Relaxed structures from a DFT study of V on Si's site at the Si core of the basal 30° Shockley partial in SiC (P63mc)

They can include metastable forms and reference structures, such as a clean host or a free molecule. Learned potentials proposed many of the starting structures, and made any amorphous part.

The defect in the dipole's cell (C448Si447V, charge -1, net moment 2 μB), relaxed in r2SCAN:
896
Lattice="19.1785 -20.1684 -0.681 18.2296 20.1684 0.7312 0 0 12.3107" pbc="T T T"
Si 11.869 0.266 0.046
Si 20.811 -2.201 0.126
C 15.394 -0.33 0.086
C 17.273 -17.956 0.197
Si 20.836 -17.333 0.198
C 20.891 -5.354 0.235
Si 19.102 -4.729 0.225
C 19.044 -2.834 0.154
C 24.383 -2.806 0.151
Si 15.489 -2.219 0.191
Si 26.16 -2.16 0.173
C 15.554 -15.433 0.29
C 20.888 -15.442 0.251
Si 19.113 -14.809 0.263
C 19.141 -12.913 0.292
C 24.502 -12.927 0.312
Si 15.585 -12.289 0.327
Si 20.925 -12.29 0.291
C 15.592 -10.403 0.325
C 20.931 -10.399 0.3
Si 17.368 -9.772 0.301
Si 22.713 -9.763 0.319
C 17.36 -7.879 0.282
C 22.703 -7.863 0.31
Si 15.582 -7.261 0.297
Si 20.917 -7.244 0.278
C 15.56 -5.375 0.27
C 26.262 -5.323 0.331
Si 13.781 -4.756 0.311
Si 24.461 -4.699 0.26
C 13.74 -2.862 0.275
Si 10.25 -2.318 0.337
C 13.807 -12.902 0.367
C 10.257 -10.391 0.428
C 26.287 -10.403 0.38
Si 12.036 -9.775 0.377
Si 28.071 -9.763 0.449
C 12.033 -7.892 0.356
Si 10.253 -7.286 0.418
Si 26.278 -7.217 0.378
C 10.249 -5.414 0.421
C 28.064 -7.853 0.474
Si 8.479 -4.785 0.496
Si 29.904 -4.701 0.519
C 8.487 -2.906 0.536
C 29.99 -2.856 0.504
C 31.683 -5.363 0.598
Si 8.668 0.249 0.592
C 3.224 -2.845 0.668
Si 5 -2.222 0.652
Si 31.745 -2.198 0.692
C 5.076 -0.327 0.75
C 31.884 -0.3 0.849
Si 3.327 0.312 0.779
Si 35.422 0.32 0.844
C 3.427 2.203 0.875
Si 7.051 2.788 0.938
Si 30.136 0.33 0.955
C 8.849 2.115 0.989
C 30.209 2.249 1.03
Si 33.739 2.843 0.968
C 7.091 4.685 0.995
Si 5.303 5.339 0.964
Si 7.112 7.863 1.038
Si 10.698 5.299 1.121
Si 32.018 5.374 1.074
C 10.69 7.213 1.122
Si 28.482 2.962 1.15
C 28.491 4.825 1.167
Si 26.712 5.416 1.243
C 26.709 7.297 1.233
Si 12.472 7.856 1.205
Si 28.488 7.902 1.174
C 12.465 9.755 1.215
Si 24.927 10.398 1.228
C 24.93 12.28 1.224
Si 12.476 12.923 1.248
C 24.996 2.252 1.317
C 12.498 4.684 1.258
C 23.182 4.752 1.322
Si 16.078 5.35 1.327
Si 21.405 5.371 1.342
C 16.053 7.246 1.283
C 21.384 7.264 1.309
Si 17.829 7.876 1.304
Si 23.155 7.895 1.285
C 17.819 9.765 1.292
C 23.15 9.776 1.266
Si 14.25 10.39 1.262
Si 19.598 10.399 1.293
C 14.257 12.286 1.283
C 19.606 12.292 1.3
Si 17.829 12.915 1.309
Si 23.16 12.908 1.27
C 17.857 14.804 1.341
C 23.176 14.791 1.302
Si 16.083 15.439 1.341
Si 21.412 15.431 1.338
Si 25.077 0.348 1.437
C 14.34 2.19 1.421
C 19.705 2.215 1.427
Si 12.524 2.787 1.353
Si 17.919 2.837 1.426
Si 23.225 2.862 1.371
C 17.865 4.726 1.358
C 16.141 17.334 1.404
Si 17.925 17.964 1.421
C 23.338 -0.298 1.522
Si 19.806 0.319 1.532
C 18.007 19.859 1.499
C 18.057 -0.321 1.572
Si 14.452 0.299 1.599
C 19.933 -17.959 1.723
Si 18.167 -17.329 1.744
C 16.39 -2.846 1.73
C 21.715 -2.823 1.688
C 27.022 -2.781 1.737
Si 18.147 -2.21 1.683
Si 23.489 -2.185 1.677
C 12.662 -0.351 1.693
C 18.217 -15.439 1.797
Si 16.446 -14.806 1.828
Si 21.792 -14.815 1.798
C 21.819 -12.916 1.828
Si 18.251 -12.29 1.835
Si 23.606 -12.293 1.849
C 18.259 -10.402 1.839
Si 20.038 -9.768 1.836
C 14.694 -7.88 1.846
C 20.028 -7.872 1.82
Si 18.247 -7.253 1.813
C 18.222 -5.365 1.777
C 23.574 -5.336 1.809
Si 16.44 -4.739 1.79
Si 21.778 -4.717 1.768
Si 12.827 -2.234 1.807
C 16.472 -12.912 1.857
Si 12.924 -12.276 1.916
C 12.927 -10.397 1.907
C 23.608 -10.398 1.865
Si 14.702 -9.772 1.867
Si 25.392 -9.758 1.909
C 25.384 -7.851 1.912
Si 12.913 -7.267 1.883
Si 23.596 -7.229 1.853
C 12.893 -5.379 1.866
Si 11.113 -4.758 1.944
Si 27.148 -4.648 1.875
Si 9.365 -9.776 1.976
C 9.363 -7.899 1.962
Si 7.59 -7.277 2.023
Si 28.962 -7.2 2.032
C 7.599 -5.401 2.046
C 28.968 -5.283 2.046
C 11.067 -2.832 1.95
Si 5.839 -4.75 2.106
Si 7.666 -2.259 2.118
Si 32.583 -4.719 2.162
C 5.878 -2.856 2.165
C 32.641 -2.824 2.235
Si 2.35 -2.209 2.218
V 28.993 -2.237 2.157
C 7.828 -0.367 2.196
Si 34.433 -2.202 2.271
C 2.423 -0.313 2.296
Si 0.669 0.318 2.32
Si 6.026 0.288 2.278
C 34.528 -0.305 2.373
Si 32.763 0.326 2.414
Si 27.658 0.535 2.367
C 6.127 2.175 2.445
Si 4.345 2.82 2.431
C 29.306 -0.217 2.516
C 32.849 2.221 2.503
C 4.395 4.713 2.488
Si 9.781 2.729 2.619
Si 31.092 2.861 2.574
C 9.792 4.646 2.625
C 31.128 4.755 2.62
Si 8.001 5.311 2.558
C 8.008 7.222 2.583
C 27.614 2.372 2.712
Si 29.371 5.416 2.698
C 29.377 7.296 2.706
Si 9.793 7.853 2.651
C 9.787 9.756 2.677
Si 11.567 10.399 2.744
Si 25.854 2.916 2.826
C 25.826 4.793 2.8
Si 13.396 5.331 2.799
Si 24.055 5.396 2.845
C 13.376 7.231 2.759
C 18.721 7.255 2.85
C 24.043 7.282 2.821
Si 15.155 7.867 2.81
Si 20.494 7.884 2.846
Si 25.818 7.901 2.778
C 15.145 9.758 2.807
C 20.487 9.77 2.83
C 25.816 9.777 2.759
Si 16.926 10.395 2.829
Si 22.263 10.401 2.81
C 11.566 12.306 2.772
C 16.935 12.29 2.843
C 22.269 12.29 2.812
Si 15.154 12.917 2.831
Si 20.497 12.914 2.84
C 11.607 2.136 2.896
C 22.355 2.229 2.93
Si 15.24 2.825 2.949
C 15.191 4.714 2.867
C 20.527 4.736 2.893
Si 18.746 5.36 2.889
C 15.184 14.807 2.864
C 20.52 14.801 2.872
Si 18.751 15.436 2.89
C 18.801 17.33 2.949
C 26.047 -0.246 2.987
Si 22.446 0.333 3.043
C 17.037 2.206 2.974
Si 20.578 2.846 2.951
C 15.402 -0.334 3.13
C 20.696 -0.311 3.09
Si 17.149 0.31 3.087
C 19.043 -2.834 3.236
Si 20.809 -2.199 3.209
Si 26.211 -2.124 3.237
C 17.273 -17.955 3.274
Si 20.837 -17.333 3.274
C 20.889 -15.442 3.328
Si 19.113 -14.809 3.34
C 15.561 -5.376 3.344
C 20.891 -5.354 3.316
Si 19.102 -4.728 3.304
Si 24.472 -4.687 3.347
C 13.741 -2.867 3.332
C 24.414 -2.787 3.261
Si 15.49 -2.222 3.256
Si 11.792 0.256 3.294
C 15.555 -15.432 3.367
C 13.807 -12.901 3.445
C 19.141 -12.913 3.369
C 24.5 -12.923 3.39
Si 15.585 -12.288 3.403
Si 20.925 -12.29 3.368
C 15.592 -10.403 3.4
C 20.931 -10.399 3.378
Si 17.369 -9.772 3.378
Si 22.713 -9.763 3.397
C 12.033 -7.892 3.433
C 17.361 -7.879 3.358
C 22.702 -7.863 3.389
Si 15.582 -7.261 3.374
Si 20.917 -7.244 3.357
C 26.271 -5.306 3.424
Si 13.782 -4.758 3.383
C 10.257 -10.389 3.507
C 26.288 -10.402 3.458
Si 12.037 -9.775 3.453
Si 28.071 -9.761 3.524
C 28.065 -7.85 3.549
Si 10.253 -7.288 3.486
Si 26.281 -7.208 3.462
C 10.248 -5.416 3.492
Si 8.477 -4.791 3.585
Si 29.912 -4.668 3.64
C 8.475 -2.917 3.646
Si 10.229 -2.316 3.597
C 31.683 -5.354 3.676
C 3.224 -2.844 3.739
Si 5.001 -2.221 3.721
C 30.035 -2.818 3.813
Si 31.773 -2.182 3.805
C 5.085 -0.326 3.793
Si 3.33 0.312 3.836
Si 8.594 0.263 3.841
Si 35.426 0.321 3.922
C 3.43 2.202 3.95
C 31.883 -0.284 3.956
Si 30.121 0.373 4.03
Si 7.037 2.804 4.023
Si 33.74 2.845 4.045
Si 5.3 5.344 4.043
C 8.813 2.139 4.085
C 30.218 2.263 4.132
C 7.083 4.696 4.075
Si 7.111 7.863 4.116
C 10.218 -0.506 4.159
Si 28.478 2.926 4.232
C 28.487 4.806 4.249
Si 10.7 5.299 4.196
Si 32.019 5.375 4.152
C 10.691 7.213 4.198
C 12.503 4.689 4.329
Si 26.713 5.413 4.32
C 26.71 7.295 4.311
Si 12.473 7.856 4.282
Si 28.488 7.905 4.252
C 12.465 9.755 4.292
C 23.15 9.776 4.344
Si 14.249 10.392 4.339
Si 24.927 10.399 4.305
C 24.93 12.281 4.3
Si 12.474 12.929 4.325
Si 23.16 12.908 4.346
C 24.997 2.261 4.392
Si 12.537 2.797 4.425
Si 23.226 2.863 4.446
C 17.864 4.725 4.436
C 23.182 4.753 4.4
Si 16.076 5.349 4.405
Si 21.406 5.372 4.419
C 16.052 7.245 4.361
C 21.384 7.265 4.387
Si 17.828 7.876 4.382
Si 23.155 7.895 4.362
C 17.819 9.764 4.37
Si 19.598 10.398 4.371
C 14.256 12.289 4.36
C 19.606 12.292 4.379
Si 17.829 12.915 4.387
C 17.858 14.804 4.42
C 23.176 14.792 4.374
Si 16.084 15.44 4.419
Si 21.412 15.431 4.414
Si 25.115 0.365 4.493
C 14.357 2.192 4.493
C 19.702 2.215 4.506
Si 17.916 2.835 4.504
C 16.142 17.334 4.483
Si 17.926 17.964 4.499
C 23.358 -0.287 4.586
Si 19.796 0.319 4.612
C 18.009 19.859 4.579
C 12.847 -0.366 4.75
C 18.038 -0.32 4.653
Si 14.536 0.298 4.661
C 19.937 -17.96 4.801
Si 18.168 -17.33 4.822
Si 21.78 -4.716 4.846
C 16.379 -2.842 4.809
C 21.72 -2.82 4.768
Si 18.139 -2.209 4.761
Si 23.493 -2.174 4.757
C 18.217 -15.439 4.875
Si 16.446 -14.806 4.906
Si 21.789 -14.811 4.877
C 16.471 -12.911 4.935
C 21.817 -12.914 4.906
Si 18.251 -12.29 4.913
Si 23.606 -12.293 4.927
C 18.258 -10.401 4.916
C 23.609 -10.397 4.943
Si 14.707 -9.777 4.945
Si 20.037 -9.768 4.913
C 14.704 -7.893 4.923
C 20.027 -7.872 4.898
Si 18.244 -7.252 4.891
Si 23.596 -7.229 4.93
C 12.927 -5.419 4.943
C 18.218 -5.364 4.855
C 23.575 -5.336 4.886
Si 16.434 -4.737 4.869
C 27.21 -2.727 4.865
Si 12.873 -2.261 4.88
Si 12.925 -12.275 4.994
C 12.928 -10.396 4.985
Si 25.393 -9.758 4.987
C 9.365 -7.891 5.041
C 25.385 -7.849 4.991
Si 12.93 -7.287 4.96
Si 11.153 -4.838 5.018
Si 27.193 -4.652 4.962
C 11.167 -3.008 5.02
Si 9.366 -9.772 5.054
Si 7.589 -7.279 5.102
Si 28.964 -7.217 5.107
C 7.591 -5.406 5.126
C 28.973 -5.321 5.126
Si 5.83 -4.756 5.184
Si 32.589 -4.715 5.239
C 5.846 -2.87 5.244
Si 7.603 -2.251 5.199
Si 29.057 -2.139 5.231
C 32.675 -2.824 5.328
Si 2.358 -2.209 5.296
C 7.616 -0.357 5.296
Si 34.451 -2.2 5.358
C 2.442 -0.313 5.372
Si 0.678 0.317 5.398
Si 5.93 0.304 5.369
C 29.178 -0.252 5.541
C 34.541 -0.303 5.453
Si 32.785 0.333 5.485
C 6.102 2.189 5.525
Si 4.334 2.832 5.511
C 32.856 2.226 5.585
C 4.389 4.721 5.566
Si 8.003 5.312 5.635
Si 9.8 2.742 5.687
Si 31.102 2.873 5.654
C 9.797 4.654 5.701
C 31.132 4.761 5.701
C 8.008 7.223 5.66
Si 9.793 7.853 5.728
C 27.593 2.374 5.785
Si 29.373 5.42 5.768
C 13.374 7.23 5.838
C 29.378 7.298 5.781
C 9.787 9.757 5.753
C 25.817 9.779 5.837
Si 11.569 10.397 5.821
C 11.57 12.302 5.848
C 10.245 -0.515 5.899
Si 25.84 2.925 5.901
C 15.189 4.713 5.947
C 25.822 4.797 5.879
Si 13.393 5.328 5.88
Si 24.053 5.398 5.923
C 18.722 7.255 5.927
C 24.042 7.284 5.899
Si 15.154 7.867 5.888
Si 20.495 7.884 5.924
Si 25.819 7.902 5.855
C 15.144 9.758 5.884
C 20.487 9.77 5.908
Si 16.926 10.395 5.907
Si 22.264 10.402 5.888
C 16.935 12.29 5.921
C 22.271 12.291 5.889
Si 15.154 12.917 5.909
Si 20.498 12.915 5.918
C 15.186 14.806 5.943
C 20.522 14.802 5.949
C 25.951 -0.283 6.042
C 11.638 2.155 5.955
C 22.358 2.23 6.007
Si 15.236 2.824 6.03
Si 20.579 2.846 6.029
C 20.528 4.736 5.97
Si 18.747 5.36 5.967
Si 18.753 15.437 5.968
C 18.804 17.331 6.027
Si 22.456 0.335 6.111
Si 27.598 0.552 6.146
C 17.034 2.207 6.056
C 15.393 -0.33 6.241
C 20.703 -0.311 6.163
Si 11.869 0.266 6.201
Si 17.144 0.312 6.184
C 19.044 -2.833 6.311
C 24.43 -2.799 6.328
Si 15.488 -2.219 6.346
Si 20.811 -2.199 6.284
Si 26.216 -2.138 6.328
C 17.275 -17.955 6.354
Si 20.836 -17.332 6.353
C 15.555 -15.432 6.447
C 20.888 -15.442 6.406
Si 19.114 -14.809 6.418
C 19.141 -12.913 6.447
Si 20.925 -12.29 6.446
C 17.36 -7.879 6.437
Si 20.916 -7.244 6.434
C 15.56 -5.375 6.425
C 20.891 -5.354 6.392
Si 19.102 -4.729 6.381
Si 24.472 -4.695 6.422
C 13.739 -2.862 6.43
C 13.807 -12.9 6.524
C 24.502 -12.927 6.468
Si 15.585 -12.288 6.483
C 15.592 -10.403 6.481
C 20.931 -10.399 6.455
C 26.287 -10.404 6.535
Si 12.037 -9.775 6.532
Si 17.368 -9.772 6.456
Si 22.713 -9.762 6.475
C 12.033 -7.892 6.512
C 22.702 -7.863 6.466
Si 15.581 -7.261 6.453
Si 26.284 -7.208 6.538
C 26.279 -5.297 6.499
Si 13.78 -4.756 6.466
Si 10.25 -2.318 6.492
C 10.257 -10.391 6.584
Si 28.07 -9.765 6.602
C 28.065 -7.856 6.627
Si 10.253 -7.286 6.573
C 10.249 -5.414 6.577
Si 8.479 -4.785 6.651
Si 29.894 -4.689 6.696
C 8.487 -2.906 6.691
Si 8.668 0.248 6.747
C 31.675 -5.346 6.752
C 3.224 -2.845 6.823
C 29.946 -2.796 6.784
Si 5 -2.222 6.807
Si 31.762 -2.191 6.856
C 5.076 -0.327 6.905
Si 3.327 0.313 6.935
C 31.889 -0.294 7.006
Si 35.427 0.322 7.002
C 3.427 2.203 7.03
Si 30.148 0.346 7.081
C 8.848 2.115 7.144
Si 7.051 2.788 7.093
Si 33.742 2.846 7.126
Si 5.303 5.339 7.119
C 30.208 2.247 7.193
C 7.091 4.685 7.15
Si 32.019 5.377 7.233
Si 7.112 7.862 7.193
Si 28.482 2.969 7.304
C 28.492 4.828 7.323
Si 10.698 5.299 7.276
C 10.69 7.213 7.277
Si 28.489 7.903 7.33
C 12.498 4.684 7.413
Si 26.711 5.418 7.398
C 16.053 7.246 7.438
C 26.709 7.297 7.389
Si 12.473 7.856 7.36
Si 23.155 7.895 7.44
C 12.465 9.754 7.37
C 17.819 9.765 7.448
C 23.15 9.776 7.422
Si 14.249 10.393 7.416
Si 19.598 10.399 7.448
Si 24.927 10.398 7.384
C 14.254 12.292 7.438
C 24.93 12.28 7.379
Si 12.472 12.929 7.402
Si 23.16 12.908 7.426
C 24.998 2.251 7.472
Si 12.524 2.787 7.508
Si 23.225 2.862 7.526
C 17.865 4.726 7.513
C 23.182 4.752 7.478
Si 16.078 5.35 7.482
Si 21.406 5.371 7.498
C 21.384 7.264 7.465
Si 17.829 7.876 7.459
C 19.606 12.292 7.456
Si 17.829 12.915 7.465
C 17.858 14.804 7.497
C 23.176 14.791 7.457
Si 16.085 15.44 7.498
Si 21.412 15.431 7.494
Si 25.076 0.348 7.589
C 14.34 2.19 7.577
C 19.704 2.216 7.582
Si 17.918 2.837 7.581
C 16.149 17.334 7.567
Si 17.931 17.964 7.58
C 18.055 -0.321 7.727
C 23.34 -0.298 7.676
Si 19.805 0.321 7.687
C 18.01 19.86 7.657
C 21.724 -2.823 7.842
Si 18.144 -2.21 7.837
Si 23.5 -2.183 7.833
C 12.662 -0.351 7.849
Si 14.452 0.299 7.754
C 19.935 -17.958 7.88
Si 18.169 -17.329 7.9
C 18.221 -5.365 7.931
Si 16.439 -4.739 7.945
Si 21.779 -4.718 7.922
C 16.388 -2.846 7.885
C 18.218 -15.438 7.952
Si 16.448 -14.805 7.984
Si 21.793 -14.815 7.954
C 16.472 -12.912 8.013
C 21.819 -12.916 7.983
Si 18.252 -12.29 7.991
Si 23.606 -12.294 8.004
C 18.259 -10.402 7.994
C 23.609 -10.398 8.02
Si 14.702 -9.772 8.023
Si 20.038 -9.768 7.991
C 14.693 -7.88 8.001
C 20.027 -7.873 7.975
Si 12.913 -7.267 8.038
Si 18.246 -7.253 7.968
Si 23.595 -7.23 8.008
C 12.893 -5.379 8.022
C 23.577 -5.336 7.963
Si 27.19 -4.653 8.046
C 27.204 -2.72 7.955
Si 12.827 -2.234 7.962
Si 12.924 -12.275 8.072
C 12.927 -10.397 8.063
Si 9.365 -9.776 8.131
Si 25.393 -9.759 8.063
C 9.363 -7.899 8.118
C 25.384 -7.85 8.065
Si 11.113 -4.758 8.099
C 11.066 -2.832 8.106
Si 7.59 -7.277 8.178
Si 28.963 -7.221 8.184
C 7.599 -5.401 8.201
C 28.974 -5.319 8.2
Si 5.84 -4.75 8.261
Si 32.582 -4.718 8.318
C 5.878 -2.856 8.32
Si 7.666 -2.259 8.273
Si 29.054 -2.156 8.303
C 32.641 -2.824 8.394
Si 2.353 -2.209 8.374
Si 34.437 -2.201 8.43
C 7.828 -0.367 8.351
Si 6.027 0.287 8.434
C 2.425 -0.313 8.452
C 34.527 -0.305 8.53
Si 0.671 0.319 8.476
Si 27.635 0.548 8.508
C 29.274 -0.289 8.624
Si 32.764 0.328 8.57
C 6.127 2.175 8.6
Si 4.345 2.82 8.586
C 4.395 4.713 8.643
C 32.849 2.22 8.661
Si 31.094 2.86 8.733
Si 8.001 5.31 8.713
C 8.008 7.221 8.738
Si 9.781 2.728 8.774
C 9.792 4.646 8.78
C 31.128 4.752 8.777
Si 9.793 7.852 8.806
C 9.787 9.755 8.831
C 27.62 2.369 8.867
Si 29.371 5.415 8.855
C 13.376 7.231 8.914
C 29.377 7.295 8.862
Si 25.819 7.901 8.934
C 25.816 9.776 8.915
Si 11.569 10.396 8.899
C 11.569 12.302 8.926
Si 25.852 2.914 8.982
C 15.191 4.714 9.022
C 20.527 4.736 9.048
C 25.828 4.79 8.955
Si 13.396 5.331 8.954
Si 18.746 5.36 9.045
Si 24.056 5.395 9.001
C 18.722 7.255 9.005
C 24.044 7.281 8.977
Si 15.155 7.867 8.965
Si 20.495 7.883 9.001
C 15.145 9.759 8.962
C 20.487 9.77 8.985
Si 16.926 10.395 8.984
Si 22.263 10.401 8.966
C 16.934 12.291 8.998
C 22.27 12.29 8.967
Si 15.153 12.918 8.987
Si 20.497 12.914 8.995
C 15.182 14.808 9.02
C 20.521 14.801 9.027
Si 18.753 15.436 9.046
C 26.049 -0.25 9.142
C 11.607 2.136 9.051
C 17.037 2.206 9.129
C 22.355 2.23 9.084
Si 15.239 2.825 9.104
Si 20.577 2.847 9.106
C 18.805 17.329 9.106
C 20.695 -0.311 9.243
Si 17.149 0.311 9.242
Si 22.445 0.334 9.197
C 15.402 -0.334 9.285
C 17.274 -17.956 9.43
Si 20.837 -17.333 9.43
C 19.041 -2.834 9.388
C 24.438 -2.79 9.403
Si 15.489 -2.222 9.412
Si 20.806 -2.2 9.359
Si 26.233 -2.124 9.424
Si 11.792 0.255 9.45
C 15.555 -15.433 9.523
C 20.889 -15.442 9.483
Si 19.114 -14.809 9.495
C 19.141 -12.914 9.525
C 24.499 -12.925 9.545
Si 20.925 -12.29 9.524
C 20.93 -10.399 9.533
Si 17.368 -9.772 9.533
C 17.36 -7.879 9.513
C 22.701 -7.866 9.542
Si 15.582 -7.261 9.53
Si 20.916 -7.245 9.511
C 15.561 -5.376 9.499
C 20.889 -5.356 9.468
Si 13.782 -4.758 9.538
Si 19.101 -4.729 9.458
Si 24.475 -4.691 9.498
C 13.74 -2.867 9.487
C 13.808 -12.902 9.6
Si 15.585 -12.288 9.559
C 15.592 -10.403 9.556
C 26.287 -10.407 9.612
Si 12.036 -9.775 9.608
Si 22.712 -9.764 9.552
C 12.033 -7.892 9.589
Si 10.253 -7.288 9.641
Si 26.282 -7.212 9.614
C 10.248 -5.416 9.647
C 26.276 -5.304 9.574
C 10.257 -10.39 9.662
Si 28.069 -9.767 9.679
C 28.063 -7.861 9.702
Si 8.477 -4.791 9.74
C 31.673 -5.349 9.831
Si 29.889 -4.697 9.777
C 8.475 -2.917 9.802
C 29.932 -2.803 9.838
Si 10.229 -2.316 9.753
C 3.225 -2.844 9.896
Si 5.002 -2.221 9.877
Si 31.748 -2.191 9.94
C 5.086 -0.326 9.949
Si 3.331 0.312 9.992
Si 8.595 0.263 9.997
C 31.862 -0.294 10.099
Si 35.425 0.321 10.079
C 3.43 2.202 10.105
Si 30.1 0.346 10.181
C 8.813 2.139 10.241
Si 7.037 2.804 10.178
Si 33.741 2.844 10.202
C 7.083 4.695 10.23
Si 5.3 5.343 10.198
C 10.218 -0.507 10.315
C 30.207 2.239 10.275
Si 32.019 5.375 10.308
Si 7.111 7.861 10.27
Si 28.474 2.92 10.394
C 28.487 4.8 10.405
Si 10.7 5.299 10.351
C 10.691 7.212 10.354
Si 12.473 7.855 10.437
Si 28.488 7.904 10.408
C 12.465 9.753 10.447
C 24.997 2.26 10.546
C 12.503 4.689 10.484
Si 26.714 5.411 10.477
C 16.052 7.245 10.516
C 21.384 7.264 10.542
C 26.71 7.293 10.466
Si 17.828 7.876 10.537
Si 23.155 7.895 10.518
C 17.819 9.765 10.525
C 23.151 9.776 10.499
Si 14.249 10.392 10.494
Si 19.598 10.398 10.526
Si 24.928 10.398 10.461
C 14.254 12.291 10.515
C 19.606 12.291 10.534
C 24.93 12.281 10.456
Si 12.471 12.927 10.481
Si 17.829 12.915 10.543
Si 23.16 12.908 10.501
C 23.177 14.792 10.53
C 14.357 2.192 10.649
Si 12.538 2.797 10.58
Si 23.225 2.863 10.601
C 17.864 4.725 10.591
C 23.182 4.753 10.555
Si 16.076 5.349 10.56
Si 21.406 5.372 10.575
C 17.857 14.804 10.575
Si 16.084 15.439 10.575
Si 21.413 15.431 10.569
C 16.145 17.333 10.637
C 23.356 -0.29 10.735
Si 25.112 0.365 10.653
C 19.702 2.215 10.661
Si 17.916 2.835 10.659
Si 17.928 17.963 10.654
C 18.008 19.859 10.734
C 18.038 -0.32 10.808
Si 14.537 0.298 10.816
Si 19.796 0.319 10.766
C 21.714 -2.822 10.911
Si 18.139 -2.209 10.915
Si 23.485 -2.179 10.899
C 12.847 -0.366 10.905
C 19.937 -17.96 10.956
Si 18.168 -17.33 10.977
C 18.218 -15.439 11.03
Si 21.789 -14.811 11.032
Si 18.245 -7.253 11.046
C 18.218 -5.364 11.009
C 23.572 -5.341 11.033
Si 16.434 -4.737 11.024
Si 21.778 -4.718 10.997
C 16.379 -2.842 10.964
C 27.181 -2.737 11.033
Si 12.873 -2.261 11.036
Si 16.446 -14.806 11.062
C 16.471 -12.911 11.09
C 21.817 -12.915 11.061
Si 12.924 -12.276 11.149
Si 18.251 -12.29 11.069
Si 23.605 -12.294 11.083
C 12.928 -10.396 11.14
C 18.258 -10.402 11.072
C 23.608 -10.399 11.098
Si 14.707 -9.777 11.1
Si 20.037 -9.768 11.069
Si 25.392 -9.762 11.14
C 14.705 -7.893 11.079
C 20.027 -7.873 11.053
C 25.382 -7.856 11.14
Si 12.93 -7.287 11.116
Si 23.594 -7.233 11.082
C 12.927 -5.419 11.099
Si 27.181 -4.662 11.124
Si 9.366 -9.772 11.21
C 9.365 -7.891 11.196
Si 11.154 -4.838 11.173
C 11.167 -3.008 11.175
Si 7.589 -7.279 11.257
Si 28.961 -7.226 11.26
C 7.591 -5.406 11.281
C 28.965 -5.335 11.271
Si 5.83 -4.756 11.34
Si 32.585 -4.721 11.396
C 5.846 -2.87 11.4
Si 7.603 -2.251 11.355
Si 29.023 -2.159 11.379
C 32.657 -2.828 11.461
Si 2.358 -2.209 11.451
Si 34.44 -2.202 11.502
C 7.616 -0.357 11.451
C 2.442 -0.313 11.528
Si 5.93 0.304 11.525
C 34.532 -0.305 11.602
Si 0.677 0.317 11.553
Si 32.771 0.326 11.64
C 29.164 -0.271 11.69
C 6.103 2.189 11.681
C 32.851 2.221 11.736
Si 4.334 2.832 11.667
C 4.389 4.721 11.721
Si 9.8 2.741 11.842
Si 31.097 2.862 11.806
Si 8.003 5.312 11.791
C 8.008 7.222 11.816
C 27.591 2.361 11.942
C 9.797 4.653 11.857
C 31.13 4.755 11.85
Si 29.373 5.417 11.924
C 29.378 7.296 11.935
Si 9.793 7.852 11.884
C 9.786 9.756 11.91
C 25.823 4.795 12.034
Si 13.393 5.327 12.035
C 13.374 7.23 11.994
Si 15.154 7.866 12.043
Si 25.819 7.902 12.011
C 15.145 9.757 12.039
C 25.817 9.778 11.992
Si 11.569 10.395 11.977
Si 22.264 10.402 12.043
C 11.569 12.299 12.004
C 22.27 12.291 12.045
C 10.245 -0.515 12.055
C 11.638 2.155 12.11
Si 25.84 2.921 12.058
C 15.189 4.713 12.103
C 20.528 4.735 12.125
Si 18.747 5.36 12.122
Si 24.053 5.397 12.078
C 18.722 7.255 12.082
C 24.043 7.283 12.054
Si 20.495 7.884 12.079
C 20.487 9.77 12.063
Si 16.926 10.394 12.062
C 16.934 12.29 12.076
Si 15.154 12.916 12.065
Si 20.497 12.915 12.073
C 15.184 14.805 12.096
C 20.522 14.802 12.104
Si 18.753 15.437 12.123
C 25.939 -0.29 12.198
C 17.034 2.206 12.211
C 22.358 2.229 12.161
Si 15.236 2.823 12.185
Si 20.58 2.845 12.184
C 18.805 17.331 12.182
C 20.703 -0.312 12.317
Si 17.145 0.311 12.34
Si 22.457 0.332 12.266
Si 27.592 0.535 12.316
